Relaxed structures from a DFT study of Re on W's site in free-standing monolayer WSe2 (2H) under 2% biaxial compression

They can include metastable forms and reference structures, such as a clean host or a free molecule. Learned potentials proposed many of the starting structures, and made any amorphous part.

A slab (ReSe72W35, charge -2, net moment 1 μB), relaxed in r2SCAN+rVV10:
108
Lattice="19.3992 0 0 -9.6996 16.8002 0 0 0 19" pbc="T T F"
Se -8.027 15.835 7.663
Se 3.218 1.849 7.807
Se 6.461 1.862 7.803
Se 9.688 1.863 7.811
Se 12.913 1.87 7.811
Se 16.133 1.885 7.813
Se 1.602 4.634 7.803
Se -1.616 4.674 7.766
Se 4.834 4.65 7.81
Se 8.074 4.665 7.813
Se 11.309 4.669 7.805
Se 14.534 4.678 7.811
Se -3.236 7.458 7.816
Se -0.001 7.453 7.817
Se 3.226 7.455 7.818
Se 6.466 7.465 7.817
Se 9.695 7.471 7.811
Se 12.927 7.475 7.808
Se -4.844 10.263 7.801
Se -1.613 10.261 7.811
Se 1.621 10.263 7.803
Se 4.855 10.275 7.817
Se 8.086 10.285 7.808
Se 11.316 10.268 7.802
Se -6.475 13.063 7.833
Se -3.226 13.06 7.81
Se 0.006 13.063 7.809
Se 3.24 13.071 7.813
Se 6.485 13.093 7.804
Se 9.708 13.083 7.81
Se -4.853 15.87 7.833
Se -1.614 15.86 7.801
Se 1.622 15.869 7.814
Se 4.843 15.858 7.767
Se -0.045 1.795 7.878
Se 8.122 15.94 7.879
W 6.487 0.007 9.5
W 16.065 0.031 9.499
W 1.608 2.784 9.5
W 4.848 2.782 9.5
W 8.07 2.797 9.5
W 11.296 2.807 9.499
W 14.524 2.813 9.499
W 17.705 2.871 9.5
W -3.214 5.586 9.5
W -0.014 5.569 9.5
W 3.212 5.576 9.5
W 6.452 5.59 9.5
W 9.698 5.599 9.5
W 12.915 5.612 9.499
W -4.852 8.406 9.499
W -1.62 8.396 9.499
W 1.613 8.403 9.5
W 4.85 8.398 9.5
W 8.085 8.415 9.5
W 11.31 8.409 9.499
W -3.232 11.194 9.499
W 0.01 11.193 9.499
W 3.228 11.201 9.499
W 6.474 11.226 9.499
W 9.713 11.201 9.5
W 12.935 11.171 9.5
W -4.836 13.989 9.5
W -1.61 13.999 9.499
W 1.617 14.003 9.499
W 4.862 14.022 9.499
W 8.092 14.013 9.5
W -8.082 14.096 9.5
Re -9.446 16.654 9.5
W -6.547 16.752 9.5
W -0.007 16.792 9.499
W 3.253 16.785 9.499
Se -0.046 1.795 11.122
Se 8.121 15.94 11.12
Se 3.218 1.849 11.193
Se 6.461 1.862 11.196
Se 9.688 1.863 11.188
Se 12.913 1.87 11.187
Se 16.132 1.885 11.186
Se 1.601 4.634 11.197
Se -1.616 4.674 11.234
Se 4.834 4.65 11.19
Se 8.074 4.665 11.187
Se 11.309 4.669 11.193
Se 14.534 4.678 11.188
Se -3.236 7.458 11.183
Se -0.001 7.453 11.183
Se 3.226 7.455 11.182
Se 6.467 7.465 11.182
Se 9.695 7.471 11.188
Se 12.927 7.475 11.191
Se -4.844 10.263 11.198
Se -1.613 10.261 11.188
Se 1.621 10.263 11.195
Se 4.855 10.275 11.182
Se 8.086 10.285 11.191
Se 11.316 10.268 11.197
Se -6.475 13.063 11.166
Se -3.225 13.06 11.189
Se 0.006 13.063 11.189
Se 3.24 13.071 11.185
Se 6.485 13.093 11.194
Se 9.708 13.083 11.189
Se -4.853 15.87 11.167
Se -1.613 15.86 11.197
Se 1.622 15.869 11.184
Se 4.843 15.858 11.232
Se -8.027 15.835 11.337

A slab (ReSe72W35, charge -2, net moment 1 μB), relaxed in r2SCAN+rVV10:
108
Lattice="19.3992 0 0 -9.6996 16.8002 0 0 0 19" pbc="T T F"
Se 0.004 1.932 7.663
Se 3.212 1.862 7.806
Se 6.446 1.863 7.81
Se 9.701 1.868 7.816
Se 12.951 1.861 7.808
Se 16.188 1.869 7.814
Se -1.623 4.663 7.833
Se 1.619 4.665 7.832
Se 4.844 4.665 7.804
Se 8.079 4.659 7.813
Se 11.32 4.662 7.81
Se 14.552 4.667 7.801
Se -3.232 7.476 7.8
Se 0.001 7.478 7.809
Se 3.23 7.474 7.802
Se 6.459 7.461 7.813
Se 9.701 7.46 7.805
Se 12.938 7.458 7.807
Se 8.077 10.249 7.812
Se 11.321 10.249 7.811
Se -4.857 10.269 7.817
Se -1.618 10.273 7.811
Se 1.619 10.276 7.81
Se 4.856 10.272 7.813
Se 9.702 13.028 7.811
Se -6.46 13.065 7.767
Se -3.244 13.075 7.819
Se 0.001 13.074 7.804
Se 3.242 13.071 7.813
Se 6.458 13.068 7.77
Se -4.883 15.872 7.801
Se -1.629 15.868 7.817
Se 1.628 15.869 7.817
Se 4.884 15.87 7.806
Se -8.166 15.866 7.878
Se 8.168 15.864 7.879
W 3.22 0.001 9.5
W 9.7 0.003 9.5
W 16.186 0.001 9.5
Re 0.002 0.294 9.5
W -1.526 2.757 9.5
W 1.538 2.756 9.5
W 4.833 2.808 9.5
W 8.072 2.793 9.499
W 11.332 2.795 9.499
W 14.556 2.815 9.5
W -0.002 5.621 9.5
W 3.251 5.615 9.499
W 6.459 5.59 9.499
W 9.7 5.6 9.499
W 12.942 5.592 9.499
W 16.142 5.619 9.5
W -4.845 8.395 9.499
W -1.617 8.405 9.499
W 1.62 8.407 9.499
W 4.839 8.402 9.499
W 8.083 8.381 9.499
W 11.32 8.379 9.499
W -6.468 11.225 9.5
W -3.236 11.2 9.5
W 0.001 11.214 9.5
W 3.24 11.201 9.5
W 6.464 11.224 9.5
W 9.7 11.173 9.5
W 8.069 13.898 9.5
W 11.337 13.899 9.5
W -4.884 14.008 9.5
W -1.612 13.998 9.5
W 1.618 13.996 9.5
W 4.874 14.001 9.5
W -3.264 16.796 9.5
W 3.261 16.795 9.5
Se -8.166 15.866 11.122
Se 8.168 15.864 11.122
Se 3.212 1.863 11.194
Se 6.446 1.863 11.189
Se 9.701 1.868 11.183
Se 12.951 1.861 11.191
Se 16.187 1.869 11.187
Se -1.623 4.664 11.167
Se 1.619 4.665 11.167
Se 4.844 4.665 11.195
Se 8.079 4.659 11.186
Se 11.32 4.662 11.188
Se 14.552 4.668 11.198
Se -3.232 7.476 11.199
Se 0.001 7.478 11.19
Se 3.23 7.474 11.197
Se 6.459 7.461 11.186
Se 9.701 7.46 11.194
Se 12.938 7.458 11.192
Se 8.077 10.248 11.187
Se 11.321 10.249 11.188
Se -4.857 10.269 11.182
Se -1.618 10.273 11.188
Se 1.619 10.276 11.189
Se 4.856 10.272 11.187
Se 9.702 13.027 11.189
Se -6.46 13.065 11.233
Se -3.244 13.075 11.18
Se 0.001 13.074 11.195
Se 3.242 13.071 11.187
Se 6.458 13.067 11.23
Se -4.883 15.872 11.198
Se -1.629 15.868 11.182
Se 1.628 15.869 11.183
Se 4.884 15.87 11.194
Se 0.004 1.933 11.337

A slab (ReSe72W35, charge +1), relaxed in HSE06:
108
Lattice="19.3288 0 0 -9.6644 16.7392 0 0 0 19" pbc="T T F"
Se 0.001 1.843 7.828
Se 3.221 1.859 7.813
Se 6.443 1.86 7.813
Se 9.665 1.86 7.813
Se 12.887 1.859 7.814
Se 16.109 1.858 7.813
Se -1.608 4.648 7.813
Se 1.61 4.649 7.812
Se 4.833 4.649 7.813
Se 8.055 4.649 7.813
Se 11.276 4.649 7.813
Se 14.497 4.648 7.814
Se -3.221 7.437 7.814
Se 0.001 7.439 7.814
Se 3.223 7.438 7.814
Se 6.445 7.438 7.813
Se 9.665 7.439 7.814
Se 12.886 7.438 7.813
Se -4.833 10.229 7.815
Se -1.611 10.229 7.814
Se 1.612 10.229 7.814
Se 4.835 10.229 7.815
Se 8.055 10.229 7.814
Se 11.275 10.229 7.813
Se -6.442 13.02 7.813
Se -3.221 13.019 7.814
Se 0.001 13.019 7.814
Se 3.222 13.019 7.814
Se 6.443 13.02 7.813
Se 9.665 13.019 7.813
Se -8.067 15.816 7.828
Se -4.833 15.808 7.813
Se -1.611 15.81 7.814
Se 1.612 15.81 7.814
Se 4.834 15.807 7.813
Se 8.068 15.816 7.829
Re 0.001 -0.001 9.5
W 6.44 0.001 9.5
W 9.665 0.001 9.5
W 12.891 0.001 9.5
W -1.606 2.786 9.5
W 1.608 2.787 9.5
W 4.832 2.788 9.5
W 8.054 2.789 9.5
W 11.277 2.789 9.5
W 14.5 2.788 9.5
W -3.22 5.575 9.5
W 0.001 5.577 9.5
W 3.222 5.575 9.5
W 6.444 5.579 9.5
W 9.666 5.579 9.5
W 12.887 5.578 9.5
W -4.833 8.368 9.5
W -1.611 8.368 9.5
W 1.612 8.368 9.5
W 4.835 8.368 9.5
W 8.055 8.369 9.5
W 11.276 8.369 9.5
W -3.222 11.159 9.5
W 0.001 11.159 9.5
W 3.223 11.159 9.5
W 6.447 11.161 9.5
W 9.665 11.16 9.5
W 12.883 11.161 9.5
W -4.833 13.95 9.5
W -1.611 13.95 9.5
W 1.612 13.95 9.5
W 4.835 13.949 9.5
W -8.054 13.954 9.5
W 8.055 13.953 9.5
W -6.447 16.737 9.5
W 6.448 16.736 9.5
Se 0.001 1.843 11.172
Se 3.222 1.859 11.187
Se 6.443 1.86 11.186
Se 9.665 1.86 11.186
Se 12.887 1.859 11.186
Se 16.109 1.859 11.188
Se -1.608 4.649 11.187
Se 1.61 4.649 11.187
Se 4.833 4.649 11.186
Se 8.055 4.649 11.186
Se 11.276 4.649 11.186
Se 14.497 4.648 11.186
Se -3.221 7.437 11.186
Se 0.001 7.439 11.186
Se 3.223 7.438 11.185
Se 6.445 7.438 11.187
Se 9.665 7.438 11.186
Se 12.886 7.438 11.187
Se -4.833 10.229 11.185
Se -1.611 10.229 11.186
Se 1.612 10.228 11.186
Se 4.834 10.229 11.185
Se 8.055 10.229 11.187
Se 11.275 10.229 11.187
Se -6.442 13.02 11.187
Se -3.221 13.019 11.186
Se 0 13.019 11.186
Se 3.222 13.018 11.186
Se 6.443 13.02 11.188
Se 9.665 13.019 11.188
Se -8.067 15.816 11.173
Se -4.833 15.808 11.187
Se -1.611 15.81 11.185
Se 1.612 15.81 11.186
Se 4.834 15.807 11.188
Se 8.068 15.816 11.172

A slab (ReSe72W35, net moment 1 μB), relaxed in HSE06:
108
Lattice="19.3288 0 0 -9.6644 16.7392 0 0 0 19" pbc="T T F"
Se 3.215 1.849 7.816
Se 6.441 1.856 7.812
Se 9.659 1.86 7.814
Se 12.873 1.863 7.813
Se 16.077 1.877 7.806
Se 1.602 4.633 7.813
Se 4.827 4.642 7.817
Se 8.05 4.65 7.815
Se -1.611 4.652 7.797
Se 11.27 4.653 7.814
Se 14.487 4.659 7.813
Se -3.221 7.435 7.816
Se 0.002 7.433 7.817
Se 3.222 7.433 7.816
Se 6.442 7.44 7.814
Se 9.662 7.443 7.815
Se 12.883 7.444 7.814
Se -4.825 10.225 7.814
Se -1.604 10.225 7.814
Se 1.616 10.226 7.814
Se 4.838 10.232 7.816
Se 8.058 10.237 7.817
Se 11.277 10.233 7.812
Se -6.43 13.01 7.817
Se -3.21 13.013 7.812
Se 0.008 13.016 7.815
Se 3.229 13.021 7.817
Se 6.454 13.035 7.813
Se 9.671 13.03 7.816
Se -8.008 15.783 7.77
Se -4.818 15.802 7.817
Se -1.604 15.805 7.814
Se 1.616 15.811 7.816
Se 4.832 15.809 7.798
Se -0.026 1.811 7.859
Se 8.083 15.856 7.858
W 6.452 -0.001 9.5
W 9.666 0 9.5
W 16.056 0.039 9.5
W 1.604 2.778 9.5
W 4.83 2.778 9.5
W 8.048 2.789 9.5
W 11.266 2.793 9.5
W 14.478 2.801 9.5
W 17.658 2.817 9.5
W -3.216 5.573 9.5
W -0.004 5.567 9.5
W 3.213 5.569 9.5
W 6.439 5.579 9.5
W 9.66 5.582 9.5
W 12.878 5.587 9.5
W -4.832 8.368 9.5
W -1.609 8.366 9.5
W 1.614 8.366 9.5
W 4.834 8.368 9.5
W 8.052 8.373 9.5
W 11.273 8.375 9.5
W -6.437 11.152 9.5
W -3.215 11.156 9.5
W 0.007 11.156 9.5
W 3.226 11.159 9.5
W 6.448 11.172 9.5
W 9.674 11.167 9.5
W -4.818 13.941 9.5
W -1.604 13.945 9.5
W -8.033 13.966 9.5
W 1.615 13.95 9.5
W 4.842 13.959 9.5
W 8.061 13.961 9.5
Re -9.521 16.656 9.5
W -6.447 16.713 9.5
W 3.23 16.737 9.5
Se -0.026 1.811 11.141
Se 8.083 15.856 11.141
Se 3.215 1.849 11.184
Se 6.441 1.856 11.187
Se 9.659 1.86 11.186
Se 12.873 1.863 11.186
Se 16.077 1.877 11.193
Se 1.602 4.633 11.187
Se 4.827 4.642 11.182
Se 8.05 4.65 11.185
Se -1.611 4.652 11.202
Se 11.27 4.653 11.186
Se 14.487 4.659 11.186
Se -3.221 7.435 11.184
Se 0.002 7.433 11.182
Se 3.222 7.433 11.184
Se 6.442 7.44 11.186
Se 9.662 7.443 11.185
Se 12.883 7.444 11.186
Se -4.825 10.225 11.186
Se -1.604 10.225 11.185
Se 1.616 10.226 11.186
Se 4.838 10.232 11.184
Se 8.058 10.237 11.183
Se 11.277 10.233 11.187
Se -6.43 13.01 11.183
Se -3.21 13.013 11.188
Se 0.008 13.016 11.185
Se 3.229 13.021 11.183
Se 6.454 13.035 11.187
Se 9.671 13.03 11.184
Se -8.008 15.783 11.23
Se -4.818 15.802 11.183
Se -1.604 15.805 11.186
Se 1.616 15.811 11.184
Se 4.832 15.809 11.202

A slab (ReSe72W35, net moment 1 μB), relaxed in HSE06:
108
Lattice="19.3288 0 0 -9.6644 16.7392 0 0 0 19" pbc="T T F"
Se 3.213 1.85 7.816
Se 6.439 1.857 7.813
Se 9.657 1.861 7.814
Se 12.871 1.864 7.814
Se 16.076 1.878 7.807
Se 1.601 4.634 7.813
Se 4.826 4.644 7.817
Se -1.612 4.652 7.798
Se 8.048 4.651 7.815
Se 11.268 4.654 7.815
Se 14.485 4.66 7.814
Se -3.223 7.436 7.817
Se 0 7.434 7.818
Se 3.22 7.434 7.816
Se 6.44 7.441 7.814
Se 9.66 7.444 7.815
Se 12.881 7.445 7.814
Se -4.827 10.226 7.814
Se -1.606 10.226 7.815
Se 1.614 10.228 7.814
Se 4.836 10.234 7.816
Se 8.056 10.238 7.818
Se 11.276 10.234 7.813
Se -6.432 13.011 7.817
Se -3.212 13.014 7.813
Se 0.005 13.018 7.815
Se 3.226 13.022 7.818
Se 6.452 13.036 7.813
Se 9.669 13.032 7.816
Se -8.01 15.784 7.77
Se -4.82 15.803 7.817
Se -1.606 15.807 7.814
Se 1.613 15.812 7.817
Se 4.829 15.81 7.798
Se -0.028 1.812 7.859
Se 8.081 15.857 7.859
W 6.45 0 9.5
W 9.664 0.001 9.5
W 12.893 -0.001 9.5
W 16.053 0.039 9.5
W 1.602 2.78 9.5
W 4.828 2.779 9.5
W 8.046 2.79 9.5
W 11.264 2.794 9.5
W 14.476 2.802 9.5
W 17.657 2.817 9.5
W -3.217 5.574 9.5
W -0.006 5.568 9.5
W 3.212 5.57 9.5
W 6.437 5.58 9.5
W 9.659 5.583 9.5
W 12.877 5.588 9.5
W -4.833 8.369 9.5
W -1.611 8.367 9.5
W 1.612 8.367 9.5
W 4.832 8.37 9.5
W 8.05 8.374 9.5
W 11.272 8.376 9.5
W -6.439 11.153 9.5
W -3.217 11.157 9.5
W 0.005 11.157 9.5
W 3.224 11.16 9.5
W 6.446 11.173 9.5
W 9.672 11.168 9.5
W -4.82 13.942 9.5
W -1.606 13.946 9.5
W -8.035 13.967 9.5
W 1.613 13.951 9.5
W 4.839 13.96 9.5
W 8.059 13.962 9.5
Re -9.523 16.657 9.5
W -6.449 16.714 9.5
Se -0.028 1.812 11.141
Se 8.081 15.857 11.142
Se 3.213 1.85 11.184
Se 6.439 1.858 11.188
Se 9.657 1.861 11.186
Se 12.871 1.865 11.187
Se 16.076 1.878 11.193
Se 1.601 4.634 11.187
Se 4.826 4.644 11.183
Se -1.612 4.652 11.202
Se 8.048 4.651 11.185
Se 11.268 4.654 11.186
Se 14.486 4.66 11.187
Se -3.223 7.436 11.184
Se 0 7.434 11.183
Se 3.22 7.434 11.184
Se 6.44 7.441 11.186
Se 9.66 7.444 11.185
Se 12.881 7.445 11.186
Se -4.827 10.226 11.187
Se -1.606 10.226 11.186
Se 1.614 10.227 11.186
Se 4.836 10.234 11.184
Se 8.056 10.238 11.183
Se 11.275 10.234 11.188
Se -6.432 13.012 11.183
Se -3.213 13.014 11.188
Se 0.005 13.018 11.186
Se 3.226 13.022 11.183
Se 6.452 13.036 11.187
Se 9.669 13.032 11.184
Se -8.011 15.784 11.23
Se -4.82 15.803 11.183
Se -1.606 15.807 11.187
Se 1.613 15.812 11.184
Se 4.829 15.81 11.202

A slab (ReSe72W35, charge -1), relaxed in HSE06:
108
Lattice="19.3288 0 0 -9.6644 16.7392 0 0 0 19" pbc="T T F"
Se -7.971 15.762 7.696
Se 3.205 1.835 7.817
Se 6.437 1.853 7.81
Se 9.651 1.86 7.815
Se 12.858 1.868 7.812
Se 16.047 1.894 7.805
Se 1.593 4.615 7.814
Se 4.818 4.634 7.821
Se -1.615 4.652 7.783
Se 8.042 4.651 7.816
Se 11.262 4.657 7.815
Se 14.475 4.669 7.812
Se -3.223 7.432 7.818
Se 0.001 7.425 7.821
Se 3.219 7.428 7.817
Se 6.438 7.442 7.815
Se 9.657 7.448 7.816
Se 12.879 7.451 7.815
Se -4.822 10.225 7.812
Se -1.601 10.221 7.815
Se 1.619 10.224 7.814
Se 4.84 10.237 7.817
Se 8.06 10.249 7.821
Se 11.278 10.238 7.81
Se -6.426 13.009 7.824
Se -3.205 13.009 7.81
Se 0.011 13.015 7.815
Se 3.234 13.025 7.821
Se 9.677 13.046 7.817
Se 6.464 13.051 7.813
Se -4.814 15.799 7.824
Se -1.602 15.802 7.812
Se 1.617 15.814 7.818
Se 4.828 15.811 7.783
Se -0.057 1.774 7.893
Se 8.099 15.901 7.893
W 6.461 -0.001 9.5
W 9.663 -0.001 9.5
W 16.009 0.069 9.5
W 1.594 2.765 9.5
W 4.827 2.764 9.5
W 8.04 2.789 9.5
W 11.253 2.796 9.5
W 14.457 2.813 9.5
W 17.609 2.84 9.5
W -3.213 5.57 9.5
W -0.011 5.555 9.5
W 3.203 5.563 9.5
W 6.432 5.579 9.5
W 9.654 5.585 9.5
W 12.869 5.595 9.5
W -4.832 8.371 9.5
W -1.61 8.363 9.5
W 1.614 8.364 9.5
W 4.831 8.37 9.5
W 8.048 8.379 9.5
W 11.269 8.381 9.499
W -6.434 11.144 9.499
W -3.21 11.154 9.499
W 0.01 11.153 9.5
W 3.227 11.159 9.5
W 6.448 11.183 9.5
W 9.683 11.177 9.5
W -4.806 13.934 9.5
W -1.601 13.942 9.5
W -8.018 14.003 9.5
W 1.616 13.951 9.5
W 4.847 13.971 9.5
W 8.066 13.975 9.5
Re -9.394 16.584 9.5
W -6.471 16.682 9.5
W 3.234 16.736 9.5
Se -0.057 1.775 11.107
Se 8.099 15.901 11.107
Se 3.205 1.835 11.183
Se 6.437 1.853 11.189
Se 9.651 1.86 11.185
Se 12.858 1.868 11.188
Se 16.047 1.894 11.195
Se 1.594 4.615 11.186
Se 4.818 4.634 11.178
Se -1.615 4.652 11.217
Se 8.043 4.651 11.183
Se 11.262 4.657 11.185
Se 14.475 4.669 11.188
Se -3.223 7.432 11.181
Se 0.001 7.426 11.179
Se 3.219 7.428 11.183
Se 6.438 7.442 11.184
Se 9.657 7.448 11.183
Se 12.879 7.451 11.185
Se -4.822 10.225 11.187
Se -1.601 10.222 11.184
Se 1.619 10.225 11.185
Se 4.84 10.237 11.183
Se 8.06 10.249 11.178
Se 11.278 10.238 11.189
Se -6.426 13.008 11.176
Se -3.205 13.009 11.189
Se 0.011 13.015 11.184
Se 3.234 13.025 11.179
Se 9.677 13.045 11.183
Se 6.464 13.051 11.186
Se -4.814 15.799 11.176
Se -1.602 15.802 11.187
Se 1.616 15.813 11.181
Se 4.828 15.811 11.217
Se -7.971 15.761 11.304

A slab (ReSe72W35, charge +1), relaxed in rev-vdW-DF2:
108
Lattice="19.4298 0 0 -9.7149 16.8267 0 0 0 19" pbc="T T F"
Se 0.001 1.856 7.807
Se 3.239 1.868 7.792
Se 6.477 1.87 7.792
Se 9.715 1.871 7.792
Se 12.953 1.871 7.793
Se 16.191 1.87 7.793
Se -1.619 4.673 7.793
Se 1.617 4.673 7.792
Se 4.858 4.673 7.792
Se 8.095 4.674 7.792
Se 11.333 4.675 7.793
Se 14.571 4.674 7.793
Se -3.24 7.477 7.794
Se 0 7.478 7.793
Se 3.239 7.477 7.794
Se 6.477 7.478 7.792
Se 9.714 7.478 7.792
Se 12.951 7.478 7.792
Se -4.86 10.283 7.794
Se -1.619 10.282 7.793
Se 1.621 10.283 7.794
Se 4.859 10.284 7.794
Se 8.095 10.283 7.793
Se 11.332 10.282 7.793
Se -6.476 13.088 7.792
Se -3.237 13.087 7.793
Se 0.002 13.088 7.793
Se 3.24 13.089 7.795
Se 6.477 13.091 7.793
Se 9.714 13.088 7.792
Se -8.106 15.898 7.807
Se -4.856 15.889 7.791
Se -1.618 15.893 7.794
Se 1.622 15.894 7.795
Se 4.86 15.893 7.793
Se 8.109 15.9 7.809
Re 0.002 0.001 9.501
W 6.474 0.001 9.499
W 9.716 0.003 9.5
W 12.958 0.003 9.501
W 16.196 0.001 9.502
W -1.617 2.801 9.501
W 1.618 2.801 9.5
W 4.857 2.804 9.499
W 8.096 2.805 9.499
W 11.334 2.805 9.5
W 14.572 2.805 9.501
W -0.001 5.606 9.5
W 3.238 5.604 9.5
W 6.476 5.608 9.499
W 9.714 5.609 9.499
W 12.952 5.609 9.5
W 16.19 5.604 9.5
W -1.62 8.412 9.5
W 1.619 8.411 9.5
W 4.859 8.412 9.5
W 8.096 8.413 9.5
W 11.332 8.413 9.5
W 14.569 8.412 9.499
W -3.24 11.217 9.499
W 0.001 11.218 9.5
W 3.241 11.218 9.5
W 6.48 11.221 9.501
W 9.714 11.219 9.5
W 12.949 11.219 9.5
W -8.097 14.024 9.5
W -4.858 14.023 9.5
W -1.618 14.023 9.5
W 1.621 14.024 9.5
W 4.861 14.026 9.501
W 8.098 14.026 9.502
W -6.477 16.825 9.5
Se 0.001 1.856 11.194
Se 3.24 1.869 11.207
Se 6.477 1.87 11.206
Se 9.714 1.871 11.207
Se 12.952 1.872 11.208
Se 16.191 1.871 11.209
Se -1.619 4.673 11.208
Se 1.617 4.673 11.208
Se 4.858 4.673 11.207
Se 8.095 4.674 11.206
Se 11.333 4.675 11.207
Se 14.57 4.675 11.208
Se -3.24 7.477 11.205
Se -0.001 7.478 11.206
Se 3.239 7.476 11.205
Se 6.477 7.477 11.207
Se 9.714 7.478 11.207
Se 12.951 7.479 11.207
Se -4.859 10.283 11.205
Se -1.62 10.282 11.206
Se 1.62 10.282 11.206
Se 4.859 10.283 11.206
Se 8.096 10.282 11.208
Se 11.333 10.282 11.207
Se -6.475 13.088 11.208
Se -3.237 13.087 11.206
Se 0.002 13.088 11.206
Se 3.24 13.088 11.207
Se 6.477 13.09 11.209
Se 9.715 13.087 11.209
Se -8.104 15.898 11.193
Se -4.856 15.889 11.209
Se -1.619 15.893 11.206
Se 1.621 15.894 11.206
Se 4.86 15.893 11.209
Se 8.11 15.9 11.195

A slab (ReSe72W35, net moment 1 μB), relaxed in rev-vdW-DF2:
108
Lattice="19.4298 0 0 -9.7149 16.8267 0 0 0 19" pbc="T T F"
Se -8.071 15.877 7.742
Se -0.015 1.831 7.828
Se 3.232 1.863 7.794
Se 6.476 1.868 7.791
Se 9.712 1.871 7.794
Se 12.947 1.874 7.791
Se 16.175 1.879 7.788
Se -1.615 4.674 7.778
Se 1.613 4.662 7.792
Se 4.854 4.668 7.797
Se 8.094 4.674 7.795
Se 11.333 4.675 7.792
Se 14.565 4.677 7.791
Se -3.238 7.471 7.797
Se 0 7.474 7.796
Se 3.238 7.475 7.795
Se 6.476 7.479 7.794
Se 9.714 7.48 7.795
Se 12.951 7.481 7.793
Se -4.855 10.281 7.794
Se -1.617 10.28 7.795
Se 1.623 10.281 7.792
Se 4.86 10.285 7.795
Se 8.099 10.289 7.797
Se 11.336 10.285 7.791
Se -6.475 13.088 7.798
Se -3.235 13.086 7.792
Se 0.003 13.087 7.795
Se 3.242 13.089 7.795
Se 6.484 13.099 7.791
Se 9.718 13.096 7.793
Se -4.858 15.891 7.798
Se -1.617 15.891 7.794
Se 1.625 15.895 7.797
Se 4.86 15.889 7.779
Se 8.12 15.923 7.827
W 6.48 0.003 9.5
W 9.716 0.002 9.5
W 12.967 0 9.5
W 16.155 0.025 9.5
W 1.617 2.797 9.5
W 4.857 2.793 9.5
W 8.092 2.804 9.5
W 11.329 2.807 9.5
W 14.562 2.81 9.5
W 17.771 2.824 9.5
W -3.231 5.596 9.5
W -0.002 5.599 9.5
W 3.231 5.601 9.5
W 6.474 5.609 9.5
W 9.716 5.608 9.5
W 12.948 5.612 9.5
W -4.858 8.411 9.5
W -1.619 8.41 9.5
W 1.62 8.412 9.5
W 4.859 8.412 9.5
W 8.094 8.415 9.5
W 11.333 8.417 9.5
W -3.237 11.218 9.5
W 0.006 11.214 9.5
W 3.24 11.217 9.5
W 6.48 11.229 9.5
W 9.725 11.224 9.5
W 12.952 11.214 9.5
W -4.852 14.019 9.5
W -1.619 14.021 9.5
W 1.622 14.024 9.5
W 4.865 14.029 9.5
W 8.101 14.028 9.5
W -8.091 14.057 9.5
Re -9.598 16.758 9.5
W -6.505 16.805 9.5
Se -0.015 1.831 11.172
Se 3.232 1.863 11.207
Se 6.476 1.868 11.209
Se 9.712 1.87 11.206
Se 12.947 1.874 11.208
Se 16.174 1.879 11.212
Se -1.615 4.674 11.222
Se 1.612 4.662 11.209
Se 4.854 4.668 11.203
Se 8.094 4.674 11.205
Se 11.333 4.675 11.208
Se 14.565 4.677 11.208
Se -3.238 7.471 11.203
Se 0 7.474 11.204
Se 3.238 7.475 11.205
Se 6.476 7.479 11.207
Se 9.714 7.48 11.205
Se 12.951 7.481 11.206
Se -4.855 10.281 11.206
Se -1.617 10.28 11.205
Se 1.623 10.281 11.208
Se 4.86 10.285 11.205
Se 8.099 10.29 11.203
Se 11.336 10.285 11.209
Se -6.475 13.088 11.202
Se -3.235 13.086 11.208
Se 0.003 13.087 11.205
Se 3.242 13.089 11.204
Se 6.483 13.099 11.209
Se 9.718 13.096 11.206
Se -4.858 15.891 11.202
Se -1.617 15.891 11.206
Se 1.625 15.895 11.203
Se 4.859 15.889 11.221
Se 8.121 15.923 11.173
Se -8.071 15.878 11.258
